Relaxed structures from a DFT study of a Ga dangling bond (backed by two As and one O) near the interface of Al2O3 on Ga-terminated GaAs(001)

They can include metastable forms and reference structures, such as a clean host or a free molecule. Learned potentials proposed many of the starting structures, and made any amorphous part.

A reaction's end (Al56As48Ga56H3O95, charge +1), relaxed in r2SCAN:
258
Lattice="11.3358 0 0 0 11.3358 0 -0.0466 0.1965 31.2178" pbc="T T T"
Ga 8.659 8.699 0.184
Ga 2.572 8.814 0.246
Ga 8.153 2.744 0.279
O 1.738 4.102 0.257
Ga 5.776 5.51 0.34
Ga 0.127 11.247 0.323
Ga 5.258 0.472 0.503
Ga 2.858 2.909 0.99
As 9.813 4.287 1.392
As 1.262 7.145 1.485
As 7.06 7.262 1.497
As 4.101 10.05 1.712
As 9.897 10.055 1.754
As 1.337 1.33 1.915
As 6.964 1.449 1.887
As 4.366 4.437 1.972
Ga 8.46 5.733 2.921
Ga 11.221 2.959 2.994
Ga 2.693 5.836 3.049
Ga 5.61 8.601 3.009
Ga 11.3 8.527 3.058
Ga 8.451 0.037 3.207
Ga 5.705 2.958 3.337
Ga 2.784 11.342 3.297
As 9.857 7.112 4.448
As 9.855 1.552 4.513
As 1.333 4.335 4.456
As 4.17 7.217 4.47
As 7.005 9.945 4.538
As 4.21 1.494 4.614
As 7.142 4.422 4.574
As 1.33 9.914 4.588
Ga 11.27 0.087 5.911
Ga 2.748 2.93 5.933
Ga 11.276 5.737 5.902
Ga 5.6 5.791 5.894
Ga 8.454 8.521 5.907
Ga 5.634 0.065 5.982
Ga 8.485 2.942 5.974
Ga 2.794 8.565 5.976
As 4.204 4.344 7.319
As 9.867 9.979 7.315
As 1.355 1.483 7.353
As 7.057 1.507 7.363
As 9.896 4.337 7.38
As 1.363 7.138 7.354
As 7.024 7.153 7.36
As 4.205 9.989 7.383
Ga 8.479 0.066 8.739
Ga 2.795 5.736 8.749
Ga 2.782 0.067 8.776
Ga 5.615 2.924 8.751
Ga 11.286 2.896 8.773
Ga 8.445 5.731 8.77
Ga 5.629 8.579 8.78
Ga 11.294 8.585 8.754
As 4.215 1.488 10.169
As 9.882 1.46 10.192
As 1.377 4.318 10.151
As 7.039 4.313 10.209
As 4.202 7.154 10.18
As 9.863 7.168 10.168
As 1.377 9.98 10.216
As 7.074 10.001 10.162
Ga 2.767 2.892 11.547
Ga 11.303 5.749 11.542
Ga 5.669 0.077 11.558
Ga 11.307 0.077 11.633
Ga 8.447 2.85 11.603
Ga 5.629 5.767 11.599
Ga 2.791 8.535 11.631
Ga 8.469 8.591 11.591
As 4.161 4.326 12.933
As 9.921 4.289 12.941
As 1.402 1.51 13.034
As 1.351 7.098 13.042
As 7.028 7.224 13.029
As 4.288 9.978 12.965
As 9.903 9.958 13.045
As 7.041 1.442 13.072
Ga 5.495 2.894 14.333
Ga 8.511 5.741 14.258
Ga 2.906 11.408 14.336
Ga 0.006 2.98 14.45
Ga 2.77 5.64 14.436
Ga -0.011 8.555 14.479
Ga 5.607 8.622 14.533
Ga 8.471 11.309 14.481
As 6.979 4.374 15.588
As 4.193 1.493 15.84
As 9.914 1.486 15.786
As 9.876 7.019 15.834
As 3.955 7.255 15.821
As 1.582 9.966 15.752
As 1.418 4.267 16.016
As 7.123 9.958 16.081
Ga 5.79 6.109 16.735
Ga 8.284 2.869 16.895
Ga 0.277 0.218 16.973
Ga 5.852 0.391 17.239
Ga 0.212 5.983 17.349
Ga 8.299 8.093 17.334
Ga 2.657 2.561 17.481
Ga 2.636 8.684 17.689
O 7.046 1.766 17.872
O 6.725 7.195 17.912
O 0.93 7.708 17.932
O 1.395 1.229 18.167
H 2.985 5.383 18.217
H 2.691 6.069 18.292
O 8.729 3.728 18.437
O 11.216 10.435 18.435
O 3.713 3.528 18.592
O 4.328 8.412 18.596
O 4.792 11.29 18.706
Al 11.138 8.733 18.85
O 9.458 8.046 18.874
O 11.247 5.162 18.995
O 2.359 9.992 19.218
Al 7.557 2.421 19.489
Al 5.827 7.632 19.514
Al 1.16 11.31 19.548
Al 10.021 3.893 19.679
Al 4.084 9.766 19.768
O 6.423 3.782 20.062
Al 4.487 3.915 20.102
Al 5.212 0.808 20.157
O 4.909 6.056 20.156
O 6.931 0.775 20.316
O 9.15 2.324 20.289
Al 1.207 4.892 20.33
O 0.373 3.23 20.36
O 1.797 6.67 20.396
O 7.349 6.917 20.367
O 6.093 9.333 20.356
Al 8.876 7.723 20.581
O -0.026 8.667 20.632
Al 7.257 5.208 20.795
O 10.901 11.331 20.778
O 4.425 2.216 20.883
O 9.056 4.92 20.877
O 1.878 0.896 20.988
Al 3.456 6.73 20.968
O 2.973 4.57 21.091
O 3.873 8.45 21.124
O 8.729 9.392 21.119
Al 7.322 10.51 21.192
O 4.29 10.993 21.201
Al 9.729 1.156 21.364
Al 0.494 7.159 21.51
Al 10.382 9.869 21.622
Al 0.902 2.206 21.661
O 0.269 5.336 21.791
Al 3.38 1.159 21.88
O 9.873 7.161 22.054
O 8.566 0.257 22.232
Al 4.978 9.302 22.271
O 6.765 5.218 22.504
Al 9.926 5.284 22.457
O 10.759 1.897 22.612
O 2.171 2.733 22.808
O 3.493 6.511 22.827
O 6.455 10.33 22.826
Al 2.95 4.48 22.942
O 6.012 7.882 23.008
O 1.005 7.714 23.101
O 6.653 2.096 23.261
O 8.983 3.862 23.33
Al 5.372 6.188 23.271
O 10.73 9.731 23.35
O 3.972 0.787 23.493
Al 7.19 3.788 23.501
O 4.614 4.371 23.513
O 3.67 9.373 23.612
Al 7.652 0.364 23.765
Al 2.632 7.869 23.804
Al 10.6 7.651 23.9
Al 9.833 2.474 24.015
O 10.559 5.856 24.078
Al 7.118 8.869 24.081
O 1.463 0.711 24.284
Al 5.316 1.592 24.28
O 2.053 4.455 24.523
Al 0.351 10.695 24.517
Al 3.047 10.875 24.506
Al 1.535 2.598 24.619
O 8.219 10.2 24.573
O 8.752 7.831 24.688
O 8.75 1.408 24.845
O 11.15 3.118 24.956
O 5.219 6.292 25.019
O 6.748 4.211 25.14
O 1.728 9.731 25.091
O 6.408 0.502 25.221
Al 4.933 4.454 25.333
Al 10.82 4.819 25.438
O 4.611 2.652 25.466
O 2.309 7.186 25.479
Al 9.439 9.408 25.548
O 10.989 8.2 25.618
O 6.071 8.957 25.599
O 10.56 10.806 25.853
Al 2.227 5.455 26.013
O 3.973 11.394 25.966
Al 5.791 7.328 26.3
Al 1.316 8.466 26.264
Al 7.78 1.156 26.436
O 2.007 2.323 26.383
O 9.339 5.124 26.362
Al 5.637 10.521 26.392
Al 8.906 7.1 26.528
Al 3.683 1.74 26.61
O 3.747 4.858 26.629
Al 7.541 4.564 26.699
O 0.61 5.244 26.733
O 7.277 6.496 26.764
O 7.903 2.793 27.044
O 8.816 8.906 27.119
O 4.587 7.223 27.572
Al 10.528 11.11 27.583
O 6.676 11.488 27.619
O 9.061 0.703 27.819
Al 0.848 2.31 27.789
O 6.042 4.517 27.825
O 2.078 9.001 27.787
O 4.822 9.828 27.864
O 0.697 0.561 28.033
O 10.655 3.167 27.997
O 9.89 6.914 28.017
Al 10.349 5.172 28.143
O 4.339 1.682 28.221
Al 4.503 5.529 28.261
Al 8.993 2.658 28.444
Al 3.74 8.523 28.411
O 10.988 9.699 28.509
O 8.623 4.506 28.802
Al 9.63 8.555 28.786
Al 4.808 11.309 28.785
Al 1.414 10.349 28.93
O 1.849 2.844 29.133
O 3.016 5.385 29.096
Al 7.674 11.457 29.238
Al 6.938 4.849 29.318
O 3.01 11.295 29.303
Al 3.127 1.725 29.544
O 0.087 5.354 29.593
O 5.671 6.034 29.741
O 8.414 9.846 29.73
Al 1.704 4.586 29.798
O 8.264 1.848 29.891
O 3.529 8.471 30.092
O 5.993 11.45 30.092
H 10.767 0.945 30.402
O 9.78 7.731 30.487
O 1.165 10.128 30.711
O 6.88 4.218 30.952
O 3.937 1.975 31.064
Ga 10.853 6.265 31.157

A reaction's end (Al56As48Ga56H3O95, charge +1), relaxed in r2SCAN:
258
Lattice="11.3358 0 0 0 11.3358 0 -0.0466 0.1965 31.2178" pbc="T T T"
Ga 8.658 8.7 0.178
Ga 2.568 8.822 0.248
Ga 8.161 2.743 0.274
O 1.758 4.112 0.257
Ga 5.786 5.497 0.344
Ga 0.122 11.257 0.324
Ga 5.265 0.472 0.504
Ga 2.866 2.911 0.994
As 9.812 4.289 1.393
As 1.259 7.15 1.483
As 7.058 7.263 1.49
As 4.099 10.054 1.712
As 9.892 10.059 1.749
As 1.335 1.337 1.913
As 6.965 1.455 1.885
As 4.37 4.439 1.977
Ga 8.455 5.737 2.922
Ga 11.219 2.962 2.997
Ga 2.691 5.841 3.047
Ga 5.605 8.602 3.008
Ga 11.294 8.532 3.057
Ga 8.447 0.039 3.206
Ga 5.704 2.959 3.343
Ga 2.779 11.348 3.298
As 9.848 7.12 4.447
As 9.847 1.557 4.511
As 1.326 4.344 4.454
As 4.162 7.223 4.468
As 6.997 9.95 4.535
As 4.201 1.502 4.617
As 7.137 4.429 4.575
As 1.321 9.921 4.585
Ga 11.258 0.093 5.913
Ga 2.736 2.941 5.937
Ga 11.267 5.743 5.902
Ga 5.591 5.796 5.895
Ga 8.442 8.527 5.909
Ga 5.623 0.068 5.982
Ga 8.477 2.946 5.974
Ga 2.783 8.573 5.975
As 4.19 4.358 7.321
As 9.85 9.989 7.315
As 1.339 1.493 7.353
As 7.043 1.515 7.359
As 9.885 4.343 7.377
As 1.349 7.149 7.351
As 7.008 7.162 7.36
As 4.19 9.997 7.381
Ga 8.459 0.074 8.742
Ga 5.594 2.926 8.748
Ga 2.765 0.077 8.774
Ga 11.269 2.905 8.777
Ga 8.429 5.734 8.766
Ga 2.785 5.758 8.754
Ga 5.61 8.588 8.783
Ga 11.275 8.593 8.754
As 1.372 4.328 10.143
As 4.198 1.49 10.17
As 9.855 1.472 10.195
As 7.009 4.322 10.198
As 4.175 7.186 10.197
As 9.842 7.173 10.16
As 1.357 9.992 10.211
As 7.048 10.013 10.163
Ga 2.759 2.905 11.545
Ga 11.299 5.761 11.525
Ga 11.286 0.084 11.627
Ga 8.399 2.855 11.602
Ga 5.605 5.78 11.592
Ga 8.436 8.589 11.582
Ga 5.632 11.406 11.577
Ga 2.77 8.583 11.661
As 4.148 4.339 12.934
As 9.889 4.309 12.893
As 1.387 1.521 13.022
As 1.327 7.117 13.041
As 6.981 7.244 13.023
As 4.251 10.02 13.038
As 9.882 9.951 13.022
As 6.989 1.444 13.083
Ga 8.498 5.769 14.209
Ga 2.885 0.162 14.418
Ga 5.487 2.939 14.37
Ga 11.275 2.966 14.381
Ga 2.768 5.68 14.424
Ga 8.425 11.274 14.445
Ga 11.312 8.583 14.483
Ga 5.532 8.574 14.578
As 7.014 4.43 15.541
As 9.897 1.434 15.721
As 9.825 7.052 15.812
As 1.591 9.963 15.773
As 1.312 4.317 15.923
As 3.98 7.152 15.912
As 4.106 1.668 15.971
As 7.072 9.933 16.055
Ga 8.286 2.857 16.775
Ga 0.226 0.178 16.968
Ga 5.65 5.809 16.997
Ga 5.811 0.395 17.147
Ga 0.147 5.992 17.307
Ga 8.197 8.029 17.327
Ga 2.312 2.741 17.553
Ga 2.636 8.601 17.691
O 7.044 1.753 17.803
O 0.89 7.694 17.906
O 6.673 7.122 17.963
H 5.17 4.684 18.072
O 1.269 1.254 18.183
O 8.843 3.545 18.379
O 11.174 10.421 18.447
O 4.334 8.42 18.626
O 4.816 11.28 18.651
Al 11.082 8.71 18.808
O 11.225 5.124 18.927
O 9.401 8.018 18.861
O 2.695 3.96 18.952
H 6.367 4.16 18.996
O 2.354 10.013 19.226
Al 7.74 2.276 19.381
Al 5.807 7.654 19.514
Al 1.138 11.312 19.558
Al 10.068 3.861 19.665
Al 4.085 9.815 19.754
O 6.649 3.817 19.878
Al 5.239 0.884 20.041
Al 4.079 4.133 20.079
Al 1.305 4.814 20.139
O 4.822 5.953 20.21
O 6.959 0.794 20.263
O 9.206 2.295 20.34
O 1.867 6.662 20.288
O 0.343 3.205 20.375
O 7.307 6.928 20.422
O 6.106 9.348 20.377
O 4.393 2.361 20.639
Al 8.862 7.727 20.583
O 11.291 8.605 20.587
O 9.08 4.914 20.848
O 10.944 11.289 20.81
Al 7.329 5.237 20.853
O 1.895 0.953 20.977
Al 3.439 6.762 21.05
O 3.917 8.472 21.125
O 8.741 9.403 21.105
O 4.328 11.116 21.124
Al 7.334 10.528 21.186
O 2.9 4.653 21.31
Al 9.785 1.122 21.406
Al 0.561 7.113 21.423
Al 10.411 9.809 21.602
Al 0.919 2.243 21.688
O 0.283 5.345 21.653
Al 3.428 1.235 21.8
O 9.838 7.154 22.066
O 8.558 0.269 22.224
Al 5.051 9.264 22.276
Al 9.993 5.281 22.41
O 6.729 5.152 22.497
O 10.799 1.86 22.656
O 6.473 10.333 22.821
O 2.166 2.752 22.863
O 3.524 6.596 22.902
O 1.034 7.704 23.03
O 6.057 7.857 23.027
Al 2.919 4.508 23.072
O 6.655 2.112 23.253
O 9.021 3.857 23.306
Al 5.362 6.18 23.326
O 10.743 9.702 23.333
O 3.991 0.859 23.437
Al 7.237 3.778 23.527
O 4.585 4.409 23.611
O 3.728 9.419 23.581
Al 7.658 0.343 23.762
Al 10.625 7.629 23.847
Al 2.618 7.955 23.834
Al 9.844 2.469 24.025
O 10.632 5.832 24.037
Al 7.16 8.836 24.106
O 1.495 0.683 24.301
Al 5.33 1.608 24.287
Al 3.079 10.908 24.447
Al 0.381 10.665 24.486
Al 1.527 2.572 24.646
O 1.984 4.467 24.593
O 8.25 10.186 24.562
O 8.764 7.808 24.691
O 8.754 1.399 24.836
O 11.149 3.092 24.991
O 1.77 9.661 24.993
O 5.289 6.294 25.075
O 6.423 0.493 25.207
O 6.804 4.222 25.155
Al 4.993 4.461 25.409
Al 10.871 4.819 25.421
O 4.665 2.654 25.507
O 2.314 7.186 25.494
Al 9.475 9.392 25.53
O 11.008 8.182 25.582
O 6.107 8.957 25.617
O 10.611 10.782 25.839
O 3.988 11.405 25.923
Al 2.231 5.472 26.065
O 9.379 5.141 26.332
Al 5.841 7.338 26.347
Al 1.319 8.468 26.254
Al 7.793 1.149 26.43
O 2.025 2.311 26.394
Al 5.647 10.525 26.382
Al 8.947 7.096 26.524
Al 3.701 1.735 26.613
O 3.751 4.862 26.648
Al 7.594 4.572 26.725
O 0.608 5.25 26.77
O 7.322 6.506 26.821
O 7.918 2.784 27.034
O 8.855 8.91 27.108
O 4.603 7.237 27.587
Al 10.541 11.1 27.571
O 6.689 11.486 27.609
O 9.078 0.695 27.802
Al 0.857 2.308 27.798
O 6.035 4.525 27.796
O 2.081 9.029 27.761
O 4.814 9.843 27.847
O 0.702 0.562 28.035
O 10.666 3.168 28.003
O 9.933 6.921 28.011
Al 10.389 5.179 28.121
O 4.347 1.672 28.225
Al 4.493 5.542 28.269
Al 9.004 2.655 28.433
Al 3.735 8.536 28.399
O 11.002 9.7 28.511
O 8.606 4.517 28.739
Al 9.646 8.554 28.784
Al 4.809 11.305 28.794
Al 1.417 10.355 28.937
O 1.863 2.852 29.134
O 2.98 5.427 29.069
Al 7.682 11.454 29.231
Al 6.929 4.848 29.298
O 3.012 11.297 29.31
Al 3.134 1.726 29.549
O 0.079 5.343 29.604
O 5.649 6.011 29.741
O 8.421 9.844 29.719
Al 1.703 4.595 29.8
O 8.272 1.849 29.878
O 3.511 8.495 30.076
O 6.002 11.445 30.09
H 10.766 0.953 30.4
O 9.779 7.73 30.483
O 1.162 10.137 30.715
O 6.899 4.222 30.934
O 3.948 1.979 31.064
Ga 10.849 6.266 31.161

A reaction's end (Al56As48Ga56H3O95, charge +1), relaxed in r2SCAN:
258
Lattice="11.3358 0 0 0 11.3358 0 -0.0466 0.1965 31.2178" pbc="T T T"
Ga 8.664 8.7 0.172
Ga 2.571 8.821 0.248
Ga 8.163 2.743 0.268
O 1.741 4.096 0.264
Ga 5.793 5.501 0.333
Ga 0.128 11.257 0.321
Ga 5.269 0.473 0.504
Ga 2.866 2.908 0.996
As 9.815 4.292 1.391
As 1.26 7.151 1.482
As 7.062 7.267 1.489
As 4.102 10.057 1.714
As 9.895 10.062 1.747
As 1.338 1.335 1.919
As 6.968 1.461 1.885
As 4.372 4.444 1.968
Ga 8.462 5.744 2.918
Ga 11.225 2.969 2.994
Ga 2.697 5.847 3.043
Ga 5.612 8.608 3.006
Ga 11.3 8.537 3.055
Ga 8.454 0.047 3.204
Ga 5.707 2.97 3.337
Ga 2.787 11.351 3.301
As 9.854 7.128 4.448
As 9.853 1.566 4.512
As 1.333 4.351 4.454
As 4.168 7.23 4.468
As 7.003 9.96 4.536
As 4.208 1.511 4.617
As 7.142 4.438 4.574
As 1.327 9.927 4.588
Ga 11.267 0.104 5.911
Ga 2.745 2.952 5.937
Ga 5.6 5.809 5.893
Ga 11.276 5.755 5.901
Ga 8.451 8.54 5.908
Ga 5.632 0.081 5.982
Ga 8.484 2.959 5.973
Ga 2.792 8.581 5.975
As 4.2 4.372 7.321
As 9.86 10.003 7.318
As 1.347 1.505 7.355
As 7.051 1.53 7.363
As 9.892 4.358 7.38
As 1.358 7.161 7.356
As 7.017 7.177 7.362
As 4.199 10.009 7.383
Ga 8.472 0.093 8.743
Ga 2.775 0.091 8.775
Ga 5.605 2.947 8.751
Ga 11.278 2.919 8.777
Ga 2.797 5.77 8.754
Ga 8.441 5.755 8.768
Ga 5.623 8.606 8.785
Ga 11.288 8.611 8.756
As 1.381 4.343 10.144
As 4.205 1.512 10.171
As 9.866 1.49 10.204
As 7.027 4.342 10.204
As 4.19 7.2 10.198
As 9.853 7.197 10.166
As 1.368 10.011 10.22
As 7.06 10.035 10.168
Ga 11.311 5.78 11.522
Ga 5.653 0.108 11.572
Ga 11.298 0.105 11.639
Ga 2.758 2.915 11.55
Ga 8.418 2.88 11.611
Ga 5.623 5.8 11.596
Ga 8.459 8.626 11.59
Ga 2.785 8.595 11.658
As 4.162 4.347 12.927
As 9.921 4.325 12.907
As 1.389 1.543 13.047
As 1.338 7.134 13.038
As 7.006 7.269 13.026
As 9.892 9.989 13.049
As 4.26 10.06 13.019
As 7.006 1.476 13.096
Ga 8.538 5.8 14.208
Ga 2.892 0.173 14.426
Ga 5.469 2.939 14.381
Ga 11.298 2.999 14.431
Ga 2.774 5.674 14.403
Ga -0.012 8.597 14.485
Ga 5.573 8.659 14.545
Ga 8.448 11.335 14.479
As 7.043 4.424 15.523
As 9.889 1.503 15.792
As 9.858 7.067 15.825
As 3.936 7.253 15.835
As 1.588 9.983 15.778
As 4.118 1.651 15.988
As 1.373 4.324 15.967
As 7.097 9.99 16.082
Ga 5.838 6.155 16.659
Ga 8.26 2.896 16.901
Ga 0.226 0.197 16.983
Ga 5.812 0.418 17.228
Ga 0.176 5.991 17.328
Ga 8.275 8.114 17.344
Ga 2.372 2.71 17.617
Ga 2.612 8.658 17.728
H 5.323 4.268 17.816
H 4.618 4.545 17.807
O 6.994 1.808 17.87
O 6.709 7.204 17.911
O 0.908 7.696 17.919
O 1.288 1.237 18.203
O 11.178 10.406 18.433
O 8.697 3.725 18.457
O 4.318 8.422 18.59
O 4.779 11.269 18.695
Al 11.106 8.704 18.839
O 11.255 5.089 18.924
O 9.43 8.014 18.879
O 2.865 3.885 19
O 2.336 9.991 19.238
Al 7.538 2.427 19.499
Al 5.788 7.621 19.511
Al 1.113 11.292 19.578
Al 10.027 3.882 19.68
Al 4.067 9.762 19.779
O 6.358 3.779 20.044
Al 5.201 0.801 20.133
Al 1.365 4.763 20.143
O 4.864 6.014 20.109
Al 4.357 4.016 20.162
O 6.915 0.775 20.309
O 9.136 2.307 20.293
O 0.349 3.171 20.346
O 1.87 6.602 20.293
O 7.301 6.9 20.372
O 6.086 9.329 20.367
Al 8.846 7.68 20.592
O -0.01 8.608 20.608
O 4.342 2.229 20.746
Al 7.222 5.187 20.794
O 10.888 11.28 20.776
O 9.03 4.916 20.855
O 1.85 0.882 21.016
Al 3.464 6.679 21.03
O 3.901 8.415 21.121
O 8.726 9.361 21.117
Al 7.325 10.502 21.191
O 4.28 11.008 21.191
O 3.056 4.652 21.299
Al 9.732 1.13 21.355
Al 0.562 7.076 21.425
Al 10.392 9.802 21.604
Al 0.894 2.215 21.68
O 0.29 5.292 21.653
Al 3.373 1.166 21.857
O 9.867 7.132 22.047
O 8.555 0.244 22.217
Al 5.012 9.266 22.27
Al 9.974 5.259 22.402
O 6.725 5.192 22.502
O 10.758 1.855 22.618
O 2.16 2.733 22.836
O 6.461 10.32 22.824
O 3.543 6.56 22.905
O 1.039 7.671 23.033
O 6.039 7.863 23.031
Al 2.961 4.477 23.061
O 6.656 2.105 23.258
O 9.004 3.851 23.303
Al 5.377 6.182 23.343
O 10.745 9.685 23.332
O 3.982 0.829 23.48
Al 7.213 3.789 23.507
O 4.614 4.374 23.632
O 3.704 9.392 23.594
Al 7.652 0.339 23.755
Al 10.633 7.615 23.845
Al 2.63 7.907 23.818
Al 9.829 2.459 24.007
O 10.623 5.818 24.029
Al 7.142 8.842 24.096
O 1.481 0.679 24.289
Al 5.331 1.607 24.29
Al 0.371 10.659 24.487
Al 3.07 10.88 24.48
Al 1.525 2.562 24.634
O 2.007 4.441 24.577
O 8.243 10.181 24.558
O 8.765 7.802 24.684
O 8.752 1.387 24.835
O 11.145 3.082 24.966
O 1.753 9.673 25.028
O 5.287 6.284 25.09
O 6.417 0.484 25.21
O 6.811 4.215 25.153
Al 5.002 4.447 25.427
Al 10.865 4.803 25.41
O 4.675 2.639 25.528
O 2.314 7.173 25.487
Al 9.467 9.382 25.52
O 11.006 8.164 25.584
O 6.105 8.951 25.622
O 10.597 10.774 25.835
Al 2.234 5.453 26.044
O 3.979 11.383 25.954
O 9.382 5.13 26.332
Al 1.32 8.453 26.255
Al 7.79 1.144 26.425
O 2.022 2.299 26.387
Al 5.846 7.332 26.354
Al 5.646 10.517 26.389
Al 8.955 7.09 26.516
Al 3.699 1.722 26.62
Al 7.6 4.565 26.717
O 3.746 4.852 26.656
O 0.613 5.231 26.753
O 7.33 6.5 26.823
O 7.92 2.778 27.035
O 8.857 8.902 27.105
O 4.603 7.227 27.592
Al 10.538 11.088 27.566
O 6.685 11.485 27.614
O 9.076 0.687 27.806
Al 0.859 2.296 27.792
O 6.039 4.52 27.793
O 2.084 9.009 27.77
O 4.827 9.829 27.863
O 0.701 0.551 28.031
O 10.67 3.159 27.998
O 9.939 6.912 28.006
Al 10.395 5.17 28.112
O 4.347 1.669 28.233
Al 4.497 5.533 28.271
Al 9.008 2.647 28.431
Al 3.741 8.528 28.407
O 11.004 9.691 28.51
O 8.616 4.509 28.743
Al 9.649 8.544 28.776
Al 4.816 11.301 28.794
Al 1.418 10.346 28.931
O 1.859 2.838 29.135
O 3.008 5.397 29.107
Al 7.687 11.452 29.228
Al 6.94 4.849 29.291
O 3.015 11.287 29.31
Al 3.133 1.716 29.552
O 0.088 5.339 29.597
O 5.669 6.02 29.735
O 8.423 9.84 29.719
Al 1.706 4.579 29.805
O 8.279 1.845 29.882
O 3.519 8.481 30.086
O 6.007 11.445 30.095
H 10.774 0.96 30.402
O 9.781 7.725 30.48
O 1.164 10.134 30.714
O 6.903 4.222 30.929
O 3.945 1.974 31.069
Ga 10.853 6.261 31.151
